Relaxed structures from a DFT study of the Au vacancy on Al-terminated P21/m AuAl(001)

They can include metastable forms and reference structures, such as a clean host or a free molecule. Learned potentials proposed many of the starting structures, and made any amorphous part.

A slab (Al84Au71), relaxed in r2SCAN with the first 60 atoms held:
155
Lattice="10.2602 -12.6613 0 10.2602 12.6613 0 0 0 25" pbc="T T F"
Al 7.695 -9.483 6.5
Al 11.115 -9.483 6.5
Al 4.275 -3.153 6.5
Al 7.695 -3.153 6.5
Al 11.115 -3.153 6.5
Al 14.535 -3.153 6.5
Al 17.955 -3.153 6.5
Al 4.275 3.178 6.5
Al 7.695 3.178 6.5
Al 11.115 3.178 6.5
Al 14.535 3.178 6.5
Al 11.115 9.508 6.5
Al 5.985 -6.123 7.404
Al 9.405 -6.123 7.404
Al 12.825 -6.123 7.404
Al 2.565 0.207 7.404
Al 5.985 0.207 7.404
Al 9.405 0.207 7.404
Al 12.825 0.207 7.404
Al 16.245 0.207 7.404
Al 19.665 0.207 7.404
Al 5.985 6.538 7.404
Al 9.405 6.538 7.404
Al 12.825 6.538 7.404
Au 9.405 -8.54 8.419
Au 12.825 -8.54 8.419
Au 2.565 -2.21 8.419
Au 5.985 -2.21 8.419
Au 9.405 -2.21 8.419
Au 12.825 -2.21 8.419
Au 16.245 -2.21 8.419
Au 5.985 4.121 8.419
Au 9.405 4.121 8.419
Au 12.825 4.121 8.419
Au 16.245 4.121 8.419
Au 9.405 10.452 8.419
Au 11.115 -10.944 8.666
Au 4.275 -4.614 8.666
Au 7.695 -4.614 8.666
Au 11.115 -4.614 8.666
Au 14.535 -4.614 8.666
Au 4.275 1.717 8.666
Au 7.695 1.717 8.666
Au 11.115 1.717 8.666
Au 14.535 1.717 8.666
Au 17.955 1.717 8.666
Au 7.695 8.048 8.666
Au 11.115 8.048 8.666
Al 7.695 -7.03 9.682
Al 11.115 -7.03 9.682
Al 14.535 -7.03 9.682
Al 0.855 -0.7 9.682
Al 4.275 -0.7 9.682
Al 7.695 -0.7 9.682
Al 11.115 -0.7 9.682
Al 14.535 -0.7 9.682
Al 17.955 -0.7 9.682
Al 7.695 5.631 9.682
Al 11.115 5.631 9.682
Al 14.535 5.631 9.682
Al 9.46 -10.062 10.562
Al 5.993 -3.802 10.613
Al 12.828 -3.795 10.617
Al 16.239 -3.593 10.606
Al 9.4 -3.549 10.618
Al 2.562 2.521 10.583
Al 9.41 2.5 10.583
Al 16.267 2.485 10.584
Al 5.946 2.631 10.59
Al 12.809 2.689 10.579
Al 9.417 8.886 10.629
Al 12.828 8.977 10.589
Au 9.398 4.888 11.547
Au 16.259 4.874 11.542
Au 12.803 -7.756 11.586
Au 5.976 -1.437 11.644
Au 9.396 -7.699 11.698
Au 7.811 -5.289 11.699
Au 11.001 -5.288 11.689
Au 14.632 -5.309 11.707
Au 12.822 -1.439 11.656
Au 4.287 0.998 11.724
Au 7.615 0.999 11.688
Au 11.204 1.005 11.708
Au 14.436 1.017 11.67
Au 18.072 0.977 11.692
Au 11.191 7.334 11.73
Au 14.48 7.317 11.726
Au 7.602 7.36 11.697
Au 9.441 11.238 11.713
Au 2.559 -1.385 11.776
Au 0.884 0.998 11.806
Au 5.985 4.953 11.766
Au 12.836 4.957 11.826
Au 16.246 -1.314 11.933
Au 9.404 -1.308 11.986
Al 7.742 -9.325 12.821
Al 11.025 -9.281 12.862
Al 4.273 -3.007 12.861
Al 11.124 -2.974 12.94
Al 14.542 -2.977 12.931
Al 17.953 -2.983 12.905
Al 4.244 3.383 12.855
Al 7.677 3.355 12.865
Al 11.105 3.365 12.88
Al 14.564 3.371 12.903
Al 11.146 9.668 12.941
Al 7.673 -2.968 12.953
Al 6.101 -6.189 13.522
Al 12.774 -6.058 13.504
Al 9.372 6.496 13.525
Al 16.236 0.933 13.586
Al 5.915 0.202 13.694
Al 12.871 0.234 13.726
Al 9.38 0.959 13.662
Al 19.88 0.238 13.826
Al 9.41 -5.861 13.878
Al 5.944 6.688 13.888
Al 12.826 6.735 13.938
Al 1.895 1.29 14.292
Au 12.646 -8.782 14.75
Au 9.376 -8.384 14.824
Au 5.891 -2.155 14.83
Au 12.852 -2.131 14.846
Au 9.376 3.9 14.786
Au 16.367 3.924 14.777
Au 4.585 -4.75 14.932
Au 2.675 -2.754 14.934
Au 4.32 1.747 14.879
Au 18.251 1.759 14.934
Au 5.913 4.194 14.888
Au 12.81 4.22 14.918
Au 7.869 7.962 14.944
Au 9.334 10.438 14.851
Au 14.32 -4.651 14.964
Au 7.491 -4.608 15.01
Au 11.333 -4.596 15.01
Au 16.267 -2.554 14.98
Au 9.411 -2.524 15.006
Au 7.383 1.758 15.021
Au 11.347 1.772 15.041
Au 10.853 7.975 14.973
Au 14.366 1.802 15.06
Al 3.912 -0.648 15.51
Al 1.108 -0.948 15.553
Al 7.843 -0.689 15.572
Al 10.915 -0.654 15.614
Al 14.787 -0.65 15.62
Al 17.75 -0.628 15.567
Al 14.258 -7.068 15.752
Al 11.239 -6.979 15.812
Al 7.81 5.591 15.81
Al 10.912 5.608 15.828
Al 14.749 5.556 15.789
Al 7.553 -6.971 15.902

A slab (Al84Au71), relaxed in r2SCAN with the first 60 atoms held:
155
Lattice="10.2602 -12.6613 0 10.2602 12.6613 0 0 0 25" pbc="T T F"
Al 7.695 -9.483 6.5
Al 11.115 -9.483 6.5
Al 4.275 -3.153 6.5
Al 7.695 -3.153 6.5
Al 11.115 -3.153 6.5
Al 14.535 -3.153 6.5
Al 17.955 -3.153 6.5
Al 4.275 3.178 6.5
Al 7.695 3.178 6.5
Al 11.115 3.178 6.5
Al 14.535 3.178 6.5
Al 11.115 9.508 6.5
Al 5.985 -6.123 7.404
Al 9.405 -6.123 7.404
Al 12.825 -6.123 7.404
Al 2.565 0.207 7.404
Al 5.985 0.207 7.404
Al 9.405 0.207 7.404
Al 12.825 0.207 7.404
Al 16.245 0.207 7.404
Al 19.665 0.207 7.404
Al 5.985 6.538 7.404
Al 9.405 6.538 7.404
Al 12.825 6.538 7.404
Au 9.405 -8.54 8.419
Au 12.825 -8.54 8.419
Au 2.565 -2.21 8.419
Au 5.985 -2.21 8.419
Au 9.405 -2.21 8.419
Au 12.825 -2.21 8.419
Au 16.245 -2.21 8.419
Au 5.985 4.121 8.419
Au 9.405 4.121 8.419
Au 12.825 4.121 8.419
Au 16.245 4.121 8.419
Au 9.405 10.452 8.419
Au 11.115 -10.944 8.666
Au 4.275 -4.614 8.666
Au 7.695 -4.614 8.666
Au 11.115 -4.614 8.666
Au 14.535 -4.614 8.666
Au 4.275 1.717 8.666
Au 7.695 1.717 8.666
Au 11.115 1.717 8.666
Au 14.535 1.717 8.666
Au 17.955 1.717 8.666
Au 7.695 8.048 8.666
Au 11.115 8.048 8.666
Al 7.695 -7.03 9.682
Al 11.115 -7.03 9.682
Al 14.535 -7.03 9.682
Al 0.855 -0.7 9.682
Al 4.275 -0.7 9.682
Al 7.695 -0.7 9.682
Al 11.115 -0.7 9.682
Al 14.535 -0.7 9.682
Al 17.955 -0.7 9.682
Al 7.695 5.631 9.682
Al 11.115 5.631 9.682
Al 14.535 5.631 9.682
Al 9.451 -10.1 10.579
Al 12.832 -3.755 10.601
Al 5.966 -3.747 10.599
Al 9.413 -3.674 10.586
Al 16.233 -3.72 10.578
Al 9.417 2.537 10.581
Al 16.255 2.528 10.579
Al 2.549 2.585 10.596
Al 5.975 2.586 10.595
Al 12.815 2.656 10.608
Al 9.44 8.925 10.613
Al 12.821 8.942 10.594
Au 9.416 4.908 11.598
Au 16.245 4.9 11.594
Au 9.382 -7.704 11.66
Au 12.799 -7.722 11.685
Au 7.731 -5.296 11.67
Au 11.072 -5.311 11.7
Au 14.565 -5.331 11.715
Au 2.547 -1.386 11.73
Au 5.955 -1.403 11.689
Au 12.839 -1.406 11.692
Au 16.24 -1.388 11.692
Au 4.257 1.012 11.707
Au 7.682 0.992 11.712
Au 11.154 1.007 11.728
Au 14.495 1.02 11.7
Au 18.003 0.974 11.704
Au 6.003 4.943 11.701
Au 7.676 7.347 11.682
Au 11.149 7.335 11.742
Au 14.515 7.321 11.728
Au 9.463 11.267 11.729
Au 9.403 -1.373 11.751
Au 0.917 1.021 11.837
Au 12.837 4.95 11.808
Al 7.702 -9.334 12.809
Al 4.279 3.395 12.845
Al 10.998 -9.246 12.892
Al 4.238 -2.997 12.852
Al 11.131 -2.959 12.886
Al 14.551 -2.972 12.903
Al 17.962 -2.97 12.859
Al 7.662 -2.948 12.918
Al 7.713 3.35 12.851
Al 11.091 3.372 12.905
Al 14.585 3.376 12.926
Al 11.157 9.683 12.942
Al 6.142 -6.139 13.61
Al 9.328 6.522 13.623
Al 12.776 -5.984 13.659
Al 5.904 0.29 13.7
Al 12.876 0.32 13.742
Al 9.414 0.396 13.745
Al 16.243 0.356 13.67
Al 9.308 -5.885 13.757
Al 19.811 0.316 13.798
Al 6.01 6.657 13.761
Al 12.837 6.731 13.873
Al 1.811 1.416 14.402
Au 12.665 -8.635 14.769
Au 9.257 -8.41 14.793
Au 16.281 -2.243 14.85
Au 5.809 -2.125 14.838
Au 6.011 4.148 14.842
Au 16.416 4.062 14.846
Au 4.544 -4.718 14.924
Au 11.128 -4.555 14.95
Au 14.492 -4.619 14.931
Au 2.662 -2.667 14.937
Au 9.445 -2.202 14.861
Au 12.851 -2.179 14.863
Au 7.589 1.716 14.917
Au 18.04 1.726 14.874
Au 4.271 1.809 14.873
Au 9.331 4.035 14.852
Au 12.83 4.148 14.899
Au 7.766 8.059 14.943
Au 9.341 10.446 14.854
Au 7.572 -4.474 15.028
Au 11.179 1.764 14.964
Au 14.577 1.77 14.973
Au 10.897 7.987 14.957
Al 1.058 -0.878 15.541
Al 3.895 -0.571 15.529
Al 14.427 -7.056 15.712
Al 7.657 -0.692 15.726
Al 11.063 -6.955 15.755
Al 11.137 -0.616 15.828
Al 14.606 -0.633 15.818
Al 17.925 -0.594 15.813
Al 11.007 5.617 15.816
Al 14.687 5.584 15.778
Al 7.729 5.703 15.873
Al 7.617 -6.832 15.975

A slab (Al84Au71), relaxed in r2SCAN with the first 60 atoms held:
155
Lattice="10.2602 -12.6613 0 10.2602 12.6613 0 0 0 25" pbc="T T F"
Al 7.695 -9.483 6.5
Al 11.115 -9.483 6.5
Al 4.275 -3.153 6.5
Al 7.695 -3.153 6.5
Al 11.115 -3.153 6.5
Al 14.535 -3.153 6.5
Al 17.955 -3.153 6.5
Al 4.275 3.178 6.5
Al 7.695 3.178 6.5
Al 11.115 3.178 6.5
Al 14.535 3.178 6.5
Al 11.115 9.508 6.5
Al 5.985 -6.123 7.404
Al 9.405 -6.123 7.404
Al 12.825 -6.123 7.404
Al 2.565 0.207 7.404
Al 5.985 0.207 7.404
Al 9.405 0.207 7.404
Al 12.825 0.207 7.404
Al 16.245 0.207 7.404
Al 19.665 0.207 7.404
Al 5.985 6.538 7.404
Al 9.405 6.538 7.404
Al 12.825 6.538 7.404
Au 9.405 -8.54 8.419
Au 12.825 -8.54 8.419
Au 2.565 -2.21 8.419
Au 5.985 -2.21 8.419
Au 9.405 -2.21 8.419
Au 12.825 -2.21 8.419
Au 16.245 -2.21 8.419
Au 5.985 4.121 8.419
Au 9.405 4.121 8.419
Au 12.825 4.121 8.419
Au 16.245 4.121 8.419
Au 9.405 10.452 8.419
Au 11.115 -10.944 8.666
Au 4.275 -4.614 8.666
Au 7.695 -4.614 8.666
Au 11.115 -4.614 8.666
Au 14.535 -4.614 8.666
Au 4.275 1.717 8.666
Au 7.695 1.717 8.666
Au 11.115 1.717 8.666
Au 14.535 1.717 8.666
Au 17.955 1.717 8.666
Au 7.695 8.048 8.666
Au 11.115 8.048 8.666
Al 7.695 -7.03 9.682
Al 11.115 -7.03 9.682
Al 14.535 -7.03 9.682
Al 0.855 -0.7 9.682
Al 4.275 -0.7 9.682
Al 7.695 -0.7 9.682
Al 11.115 -0.7 9.682
Al 14.535 -0.7 9.682
Al 17.955 -0.7 9.682
Al 7.695 5.631 9.682
Al 11.115 5.631 9.682
Al 14.535 5.631 9.682
Al 9.431 -10.098 10.606
Al 5.975 -3.789 10.588
Al 12.825 -3.768 10.6
Al 9.367 -3.684 10.577
Al 16.283 -3.684 10.577
Al 12.825 2.54 10.601
Al 5.959 2.563 10.606
Al 9.406 2.638 10.584
Al 16.244 2.638 10.584
Al 9.415 8.873 10.588
Al 12.825 8.984 10.597
Al 2.565 2.833 10.663
Au 9.419 -7.743 11.649
Au 5.958 -1.411 11.609
Au 12.825 -1.407 11.641
Au 5.971 4.918 11.649
Au 9.432 11.251 11.61
Au 7.721 -5.329 11.72
Au 11.04 -5.313 11.658
Au 14.611 -5.313 11.658
Au 0.96 1.047 11.695
Au 4.17 1.047 11.696
Au 7.731 1.023 11.699
Au 11.053 0.998 11.707
Au 14.597 0.998 11.707
Au 17.92 1.023 11.699
Au 12.825 4.902 11.663
Au 9.414 4.951 11.734
Au 16.237 4.951 11.734
Au 7.669 7.332 11.72
Au 11.165 7.338 11.713
Au 14.486 7.338 11.713
Au 2.565 -1.373 11.785
Au 9.369 -1.377 11.76
Au 16.282 -1.377 11.76
Au 12.826 -7.616 12.248
Al 7.712 -9.278 12.901
Al 4.276 -2.969 12.906
Al 7.648 -2.978 12.88
Al 11.067 -2.954 12.878
Al 14.583 -2.954 12.878
Al 18.003 -2.978 12.88
Al 11.121 3.345 12.889
Al 14.529 3.345 12.889
Al 7.679 3.384 12.9
Al 11.115 9.692 12.906
Al 11.099 -9.306 12.956
Al 4.291 3.355 12.956
Al 12.825 -5.277 13.635
Al 5.986 0.272 13.583
Al 12.825 0.294 13.607
Al 19.665 0.272 13.583
Al 9.391 -6.124 13.726
Al 5.958 -5.938 13.711
Al 6 6.537 13.725
Al 12.825 6.58 13.725
Al 9.431 6.724 13.711
Al 9.332 0.394 13.823
Al 16.319 0.394 13.823
Al 2.565 0.425 13.867
Au 5.999 -2.271 14.841
Au 12.825 -2.346 14.767
Au 9.392 10.391 14.84
Au 9.513 -8.505 14.867
Au 7.744 -4.615 14.947
Au 2.565 -2.163 14.891
Au 9.281 -2.114 14.886
Au 16.369 -2.113 14.886
Au 11.196 1.703 14.933
Au 14.454 1.703 14.933
Au 9.444 4.045 14.869
Au 16.206 4.045 14.869
Au 12.825 4.123 14.863
Au 5.878 4.157 14.867
Au 7.646 8.046 14.947
Au 10.933 -10.943 14.983
Au 4.203 -4.587 14.97
Au 10.832 -4.534 14.999
Au 14.819 -4.533 14.998
Au 4.457 1.718 14.983
Au 7.545 1.796 14.977
Au 18.106 1.797 14.977
Au 11.187 8.074 14.97
Al 11.529 -7.108 15.373
Al 14.121 -7.108 15.371
Al 11.171 -0.709 15.739
Al 14.479 -0.709 15.739
Al 7.644 -7.025 15.765
Al 0.783 -0.66 15.832
Al 4.347 -0.66 15.832
Al 7.747 5.637 15.766
Al 11.093 5.685 15.826
Al 14.558 5.685 15.827
Al 7.534 -0.563 15.881
Al 18.117 -0.563 15.881

A slab (Al84Au71), relaxed in r2SCAN with the first 60 atoms held:
155
Lattice="10.2602 -12.6613 0 10.2602 12.6613 0 0 0 25" pbc="T T F"
Al 7.695 -9.483 6.5
Al 11.115 -9.483 6.5
Al 4.275 -3.153 6.5
Al 7.695 -3.153 6.5
Al 11.115 -3.153 6.5
Al 14.535 -3.153 6.5
Al 17.955 -3.153 6.5
Al 4.275 3.178 6.5
Al 7.695 3.178 6.5
Al 11.115 3.178 6.5
Al 14.535 3.178 6.5
Al 11.115 9.508 6.5
Al 5.985 -6.123 7.404
Al 9.405 -6.123 7.404
Al 12.825 -6.123 7.404
Al 2.565 0.207 7.404
Al 5.985 0.207 7.404
Al 9.405 0.207 7.404
Al 12.825 0.207 7.404
Al 16.245 0.207 7.404
Al 19.665 0.207 7.404
Al 5.985 6.538 7.404
Al 9.405 6.538 7.404
Al 12.825 6.538 7.404
Au 9.405 -8.54 8.419
Au 12.825 -8.54 8.419
Au 2.565 -2.21 8.419
Au 5.985 -2.21 8.419
Au 9.405 -2.21 8.419
Au 12.825 -2.21 8.419
Au 16.245 -2.21 8.419
Au 5.985 4.121 8.419
Au 9.405 4.121 8.419
Au 12.825 4.121 8.419
Au 16.245 4.121 8.419
Au 9.405 10.452 8.419
Au 11.115 -10.944 8.666
Au 4.275 -4.614 8.666
Au 7.695 -4.614 8.666
Au 11.115 -4.614 8.666
Au 14.535 -4.614 8.666
Au 4.275 1.717 8.666
Au 7.695 1.717 8.666
Au 11.115 1.717 8.666
Au 14.535 1.717 8.666
Au 17.955 1.717 8.666
Au 7.695 8.048 8.666
Au 11.115 8.048 8.666
Al 7.695 -7.03 9.682
Al 11.115 -7.03 9.682
Al 14.535 -7.03 9.682
Al 0.855 -0.7 9.682
Al 4.275 -0.7 9.682
Al 7.695 -0.7 9.682
Al 11.115 -0.7 9.682
Al 14.535 -0.7 9.682
Al 17.955 -0.7 9.682
Al 7.695 5.631 9.682
Al 11.115 5.631 9.682
Al 14.535 5.631 9.682
Al 9.397 -10.051 10.571
Al 5.999 -3.865 10.587
Al 9.402 -3.685 10.594
Al 12.84 -3.74 10.584
Al 16.23 -3.74 10.584
Al 9.413 2.611 10.571
Al 12.772 2.618 10.602
Al 16.298 2.617 10.602
Al 2.602 2.66 10.598
Al 5.948 2.661 10.599
Al 12.811 8.797 10.587
Al 9.409 8.977 10.594
Au 2.591 -1.487 11.542
Au 5.96 -1.488 11.541
Au 9.456 -7.7 11.715
Au 7.773 -5.339 11.737
Au 11.111 -5.311 11.689
Au 12.799 -1.34 11.673
Au 16.271 -1.34 11.673
Au 0.866 0.979 11.674
Au 4.276 0.999 11.703
Au 7.684 0.98 11.673
Au 11.077 1.031 11.745
Au 14.534 1.043 11.656
Au 17.994 1.03 11.744
Au 9.354 4.962 11.715
Au 12.769 4.963 11.727
Au 16.301 4.962 11.727
Au 11.037 7.323 11.738
Au 7.699 7.351 11.689
Au 14.536 -5.329 11.765
Au 9.405 -1.355 11.819
Au 14.535 7.302 11.783
Au 9.406 11.306 11.82
Au 12.88 -7.736 12.007
Au 5.93 4.926 12.009
Al 11.104 -9.4 12.776
Al 7.684 -2.991 12.837
Al 11.135 -2.91 12.816
Al 14.535 -2.892 12.786
Al 17.934 -2.91 12.815
Al 7.707 3.261 12.775
Al 14.535 3.393 12.81
Al 11.127 9.671 12.837
Al 7.77 -9.243 12.898
Al 4.275 -2.971 12.927
Al 11.04 3.419 12.898
Al 4.275 3.264 13.037
Al 2.504 0.02 13.586
Al 6.047 0.019 13.586
Al 12.847 0.47 13.691
Al 16.222 0.469 13.69
Al 6.069 -5.933 13.763
Al 12.676 -5.55 13.82
Al 12.742 6.729 13.763
Al 6.136 7.114 13.822
Al 9.968 -6.239 13.992
Al 9.033 0.579 13.95
Al 20.04 0.583 13.954
Al 8.844 6.424 13.99
Au 8.046 -4.743 14.807
Au 12.879 -1.991 14.783
Au 16.191 -1.992 14.781
Au 4.277 1.257 14.832
Au 12.85 4.169 14.8
Au 16.22 4.169 14.8
Au 10.766 7.92 14.808
Au 9.724 -8.668 14.871
Al 12.248 -8.028 14.887
Au 2.385 -2.465 14.895
Au 6.167 -2.466 14.894
Au 11.047 1.826 14.902
Au 18.022 1.825 14.901
Au 9.086 3.995 14.871
Al 6.561 4.632 14.884
Au 4.275 -4.6 14.977
Au 14.534 -4.257 14.973
Au 10.865 -4.034 14.996
Au 9.011 -1.868 14.964
Au 14.535 1.88 14.972
Au 7.948 8.63 14.996
Au 9.803 10.796 14.964
Au 11.681 -10.725 15.084
Au 7.134 1.935 15.081
Al 7.88 -7.157 15.612
Al 11.017 -0.595 15.644
Al 18.053 -0.596 15.642
Au 4.274 3.795 15.614
Al 10.931 5.505 15.613
Al 4.277 -1.065 15.805
Al 14.535 5.717 15.828
Al 14.539 -6.477 15.925
Al 14.535 -0.449 15.884
Al 1.352 -0.417 16.111
Al 7.203 -0.418 16.109

A slab (Al84Au71), relaxed in r2SCAN with the first 60 atoms held:
155
Lattice="10.2602 -12.6613 0 10.2602 12.6613 0 0 0 25" pbc="T T F"
Al 7.695 -9.483 6.5
Al 11.115 -9.483 6.5
Al 4.275 -3.153 6.5
Al 7.695 -3.153 6.5
Al 11.115 -3.153 6.5
Al 14.535 -3.153 6.5
Al 17.955 -3.153 6.5
Al 4.275 3.178 6.5
Al 7.695 3.178 6.5
Al 11.115 3.178 6.5
Al 14.535 3.178 6.5
Al 11.115 9.508 6.5
Al 5.985 -6.123 7.404
Al 9.405 -6.123 7.404
Al 12.825 -6.123 7.404
Al 2.565 0.207 7.404
Al 5.985 0.207 7.404
Al 9.405 0.207 7.404
Al 12.825 0.207 7.404
Al 16.245 0.207 7.404
Al 19.665 0.207 7.404
Al 5.985 6.538 7.404
Al 9.405 6.538 7.404
Al 12.825 6.538 7.404
Au 9.405 -8.54 8.419
Au 12.825 -8.54 8.419
Au 2.565 -2.21 8.419
Au 5.985 -2.21 8.419
Au 9.405 -2.21 8.419
Au 12.825 -2.21 8.419
Au 16.245 -2.21 8.419
Au 5.985 4.121 8.419
Au 9.405 4.121 8.419
Au 12.825 4.121 8.419
Au 16.245 4.121 8.419
Au 9.405 10.452 8.419
Au 11.115 -10.944 8.666
Au 4.275 -4.614 8.666
Au 7.695 -4.614 8.666
Au 11.115 -4.614 8.666
Au 14.535 -4.614 8.666
Au 4.275 1.717 8.666
Au 7.695 1.717 8.666
Au 11.115 1.717 8.666
Au 14.535 1.717 8.666
Au 17.955 1.717 8.666
Au 7.695 8.048 8.666
Au 11.115 8.048 8.666
Al 7.695 -7.03 9.682
Al 11.115 -7.03 9.682
Al 14.535 -7.03 9.682
Al 0.855 -0.7 9.682
Al 4.275 -0.7 9.682
Al 7.695 -0.7 9.682
Al 11.115 -0.7 9.682
Al 14.535 -0.7 9.682
Al 17.955 -0.7 9.682
Al 7.695 5.631 9.682
Al 11.115 5.631 9.682
Al 14.535 5.631 9.682
Al 9.387 -10.02 10.593
Al 9.361 -3.781 10.576
Al 6.035 -3.706 10.608
Al 12.845 -3.749 10.624
Al 16.28 -3.75 10.591
Al 2.593 2.522 10.552
Al 6.012 2.644 10.584
Al 12.827 2.566 10.561
Al 16.216 2.617 10.599
Al 9.402 2.652 10.616
Al 12.815 8.902 10.604
Al 9.382 9.008 10.611
Au 12.841 -7.775 11.633
Au 2.556 -1.406 11.643
Au 9.414 -1.408 11.613
Au 12.81 4.939 11.594
Au 9.375 -7.697 11.718
Au 4.318 -5.292 11.69
Au 11.078 -5.348 11.684
Au 14.6 -5.328 11.732
Au 16.246 -1.4 11.668
Au 0.839 1.018 11.69
Au 4.329 0.981 11.725
Au 7.689 1.035 11.7
Au 11.119 1.01 11.696
Au 14.509 0.989 11.724
Au 17.947 1.039 11.708
Au 7.742 7.361 11.728
Au 11.059 7.361 11.708
Au 7.678 -5.338 11.771
Au 6.008 -1.382 11.762
Au 12.823 -1.415 11.762
Au 6.042 4.989 11.759
Au 9.387 4.966 11.798
Au 16.216 4.967 11.762
Au 9.394 11.334 11.838
Al 4.314 3.343 12.747
Al 11.178 -9.276 12.832
Al 14.481 3.35 12.836
Al 7.609 -9.262 12.91
Al 7.735 -2.966 12.873
Al 11.081 -3.016 12.864
Al 14.558 -2.968 12.935
Al 17.971 -2.963 12.88
Al 4.271 -2.927 12.923
Al 11.142 3.37 12.868
Al 11.08 9.703 12.897
Al 7.686 3.385 12.959
Al 12.817 -6.014 13.54
Al 9.396 0.31 13.632
Al 12.863 6.63 13.583
Al 2.482 0.229 13.665
Al 16.257 0.292 13.681
Al 9.436 -11.521 13.762
Al 5.855 -5.896 13.848
Al 6.115 0.397 13.802
Al 12.709 0.407 13.791
Al 9.398 6.8 13.866
Al 9.771 -6.213 13.954
Al 5.334 6.435 14.088
Au 9.455 -8.699 14.69
Au 7.883 -4.708 14.808
Au 9.44 -2.269 14.8
Au 2.43 -2.119 14.849
Au 16.363 -2.106 14.83
Au 4.179 1.683 14.849
Au 12.862 4.082 14.799
Au 7.3 7.927 14.801
Au 6.143 -2.197 14.888
Au 12.622 -2.01 14.885
Au 14.564 1.726 14.916
Au 5.701 4.012 14.855
Au 9.49 4.251 14.859
Au 15.996 4.251 14.887
Au 9.327 10.11 14.933
Au 11.528 -10.625 15.043
Au 11.308 -4.554 15.018
Au 4.104 -4.447 15.003
Au 7.834 1.822 15.034
Au 10.982 1.832 14.997
Au 11.296 8.075 14.969
Au 17.626 1.892 15.088
Al 13.202 -8.557 15.176
Au 14.479 -4.24 15.188
Al 0.547 -0.542 15.539
Al 7.726 -7.131 15.606
Al 18.225 -0.541 15.594
Al 7.517 5.53 15.593
Al 4.306 -0.709 15.707
Al 14.522 -0.675 15.743
Al 11.286 5.734 15.849
Al 7.863 -0.598 15.889
Al 10.872 -0.502 15.938
Al 14.301 5.853 15.934
Al 13.025 -6.12 16.185
